Relaxed structures: SrB2PtO6

Biaxial strain was applied to SrB2PtO6 in the (0001) plane. Positive strain is tensile. Indices refer to the conventional cell of the ordered crystal (R-3). The atoms and the rest of the lattice relaxed, so that the only stress is the imposed one.

SrB2PtO6 (R-3), relaxed in HSE06 (VASP):
{"group": "R-3", "cell": {"a": 4.856, "c": 16.903}, "sites": [["B", "6c", 0, 0, 0.2297], ["O", "18f", 0.0326, 0.6259, 0.902], ["Pt", "3b", 0, 0, 0.5], ["Sr", "3a", 0, 0, 0]]}

SrB2PtO6 (R-3), relaxed in PBEsol (VASP):
{"group": "R-3", "cell": {"a": 4.863, "c": 16.789}, "sites": [["B", "6c", 0, 0, 0.2296], ["O", "18f", 0.0333, 0.403, 0.9022], ["Pt", "3b", 0, 0, 0.5], ["Sr", "3a", 0, 0, 0]]}

SrB2PtO6 (R-3), relaxed in LDA (SIESTA):
{"group": "R-3", "cell": {"a": 4.823, "c": 16.507}, "sites": [["B", "6c", 0, 0, 0.2296], ["O", "18f", 0.0322, 0.4004, 0.9022], ["Pt", "3b", 0, 0, 0.5], ["Sr", "3a", 0, 0, 0]]}

SrB2PtO6 (R-3), -1.2% biaxial strain in the (0001) plane, relaxed in HSE06 (VASP):
{"group": "R-3", "cell": {"a": 4.797, "c": 17.166}, "sites": [["B", "6c", 0, 0, 0.2296], ["O", "18f", 0.0313, 0.6295, 0.9018], ["Pt", "3b", 0, 0, 0.5], ["Sr", "3a", 0, 0, 0]]}

SrB2PtO6 (R-3), -1.2% biaxial strain in the (0001) plane, relaxed in PBEsol (VASP):
{"group": "R-3", "cell": {"a": 4.805, "c": 17.073}, "sites": [["B", "6c", 0, 0, 0.2295], ["O", "18f", 0.0319, 0.3981, 0.902], ["Pt", "3b", 0, 0, 0.5], ["Sr", "3a", 0, 0, 0]]}

SrB2PtO6 (R-3), -1.2% biaxial strain in the (0001) plane, relaxed in r2SCAN (VASP):
{"group": "R-3", "cell": {"a": 4.813, "c": 17.19}, "sites": [["B", "6c", 0, 0, 0.2299], ["O", "18f", 0.0327, 0.4003, 0.9022], ["Pt", "3b", 0, 0, 0.5], ["Sr", "3a", 0, 0, 0]]}

SrB2PtO6 (R-3), -1.2% biaxial strain in the (0001) plane, relaxed in LDA (SIESTA):
{"group": "R-3", "cell": {"a": 4.765, "c": 16.816}, "sites": [["B", "6c", 0, 0, 0.2295], ["O", "18f", 0.0307, 0.3954, 0.9019], ["Pt", "3b", 0, 0, 0.5], ["Sr", "3a", 0, 0, 0]]}

SrB2PtO6 (R-3), -2.4% biaxial strain in the (0001) plane, relaxed in HSE06 (VASP):
{"group": "R-3", "cell": {"a": 4.739, "c": 17.43}, "sites": [["B", "6c", 0, 0, 0.2296], ["O", "18f", 0.0299, 0.6331, 0.9017], ["Pt", "3b", 0, 0, 0.5], ["Sr", "3a", 0, 0, 0]]}

SrB2PtO6 (R-3), -2.4% biaxial strain in the (0001) plane, relaxed in PBEsol (VASP):
{"group": "R-3", "cell": {"a": 4.746, "c": 17.351}, "sites": [["B", "6c", 0, 0, 0.2296], ["O", "18f", 0.0295, 0.303, 0.2352], ["Pt", "3b", 0, 0, 0.5], ["Sr", "3a", 0, 0, 0]]}

SrB2PtO6 (R-3), -2.4% biaxial strain in the (0001) plane, relaxed in r2SCAN (VASP):
{"group": "R-3", "cell": {"a": 4.755, "c": 17.466}, "sites": [["B", "6c", 0, 0, 0.2299], ["O", "18f", 0.0307, 0.7286, 0.2353], ["Pt", "3b", 0, 0, 0.5], ["Sr", "3a", 0, 0, 0]]}

SrB2PtO6 (R-3), -2.4% biaxial strain in the (0001) plane, relaxed in LDA (SIESTA):
{"group": "R-3", "cell": {"a": 4.707, "c": 17.115}, "sites": [["B", "6c", 0, 0, 0.2294], ["O", "18f", 0.0278, 0.3041, 0.235], ["Pt", "3b", 0, 0, 0.5], ["Sr", "3a", 0, 0, 0]]}

SrB2PtO6 (R-3), -3.6% biaxial strain in the (0001) plane, relaxed in HSE06 (VASP):
{"group": "R-3", "cell": {"a": 4.681, "c": 17.69}, "sites": [["B", "6c", 0, 0, 0.2296], ["O", "18f", 0.0285, 0.6368, 0.9015], ["Pt", "3b", 0, 0, 0.5], ["Sr", "3a", 0, 0, 0]]}

SrB2PtO6 (R-3), -3.6% biaxial strain in the (0001) plane, relaxed in PBEsol (VASP):
{"group": "R-3", "cell": {"a": 4.688, "c": 17.627}, "sites": [["B", "6c", 0, 0, 0.2296], ["O", "18f", 0.0261, 0.3045, 0.2351], ["Pt", "3b", 0, 0, 0.5], ["Sr", "3a", 0, 0, 0]]}

SrB2PtO6 (R-3), -3.6% biaxial strain in the (0001) plane, relaxed in r2SCAN (VASP):
{"group": "R-3", "cell": {"a": 4.696, "c": 17.739}, "sites": [["B", "6c", 0, 0, 0.23], ["O", "18f", 0.0272, 0.7236, 0.2352], ["Pt", "3b", 0, 0, 0.5], ["Sr", "3a", 0, 0, 0]]}

SrB2PtO6 (R-3), -3.6% biaxial strain in the (0001) plane, relaxed in LDA (SIESTA):
{"group": "R-3", "cell": {"a": 4.649, "c": 17.405}, "sites": [["B", "6c", 0, 0, 0.2295], ["O", "18f", 0.0242, 0.3056, 0.2349], ["Pt", "3b", 0, 0, 0.5], ["Sr", "3a", 0, 0, 0]]}

SrB2PtO6 (R-3), -3.6% biaxial strain in the (0001) plane, other dimensions held, relaxed in HSE06 (VASP):
{"group": "R-3", "cell": {"a": 4.681, "c": 16.903}, "sites": [["B", "6c", 0, 0, 0.231], ["O", "18f", 0.0292, 0.6354, 0.903], ["Pt", "3b", 0, 0, 0.5], ["Sr", "3a", 0, 0, 0]]}

SrB2PtO6 (R-3), -3.6% biaxial strain in the (0001) plane, other dimensions held, relaxed in PBEsol (VASP):
{"group": "R-3", "cell": {"a": 4.688, "c": 16.789}, "sites": [["B", "6c", 0, 0, 0.2309], ["O", "18f", 0.0277, 0.3037, 0.2365], ["Pt", "3b", 0, 0, 0.5], ["Sr", "3a", 0, 0, 0]]}

SrB2PtO6 (R-3), -3.6% biaxial strain in the (0001) plane, other dimensions held, relaxed in r2SCAN (VASP):
{"group": "R-3", "cell": {"a": 4.696, "c": 16.91}, "sites": [["B", "6c", 0, 0, 0.2313], ["O", "18f", 0.0291, 0.7262, 0.2367], ["Pt", "3b", 0, 0, 0.5], ["Sr", "3a", 0, 0, 0]]}

SrB2PtO6 (R-3), -3.6% biaxial strain in the (0001) plane, other dimensions held, relaxed in LDA (SIESTA):
{"group": "R-3", "cell": {"a": 4.649, "c": 16.509}, "sites": [["B", "6c", 0, 0, 0.2308], ["O", "18f", 0.026, 0.3046, 0.2364], ["Pt", "3b", 0, 0, 0.5], ["Sr", "3a", 0, 0, 0]]}
